Relaxed point defects in Er3Mg4 (I4/mmm)

Each is one defect in a periodic cell, named by the atoms that it adds and removes. Nearby atoms may have rearranged, and its site needn't be the most stable one. Unless it was free, the lattice is the bulk crystal's, which may come from another functional.

One interstitial H atom (Er6HMg8, net moment 0.4 μB), relaxed in r2SCAN with the lattice free:
15
Lattice="-1.8542 1.8519 -13.245 0 -0.0001 26.4901 3.704 3.6994 -26.4901" pbc="T T T"
Er 3.663 3.688 -22.724
Mg 3.672 3.694 -19.062
Mg 3.7 3.696 -15.241
Er 1.884 1.92 -13.257
H 3.285 3.698 -13.257
Er 1.884 5.476 -13.257
Mg 3.7 3.696 -11.273
Er 1.809 1.857 -9.489
Mg 3.672 3.694 -7.452
Mg 1.81 1.852 -5.827
Er 3.663 3.688 -3.79
Mg 1.799 1.848 -1.861
Mg 1.799 1.848 1.838
Mg 1.81 1.852 5.804
Er 1.809 1.856 9.466
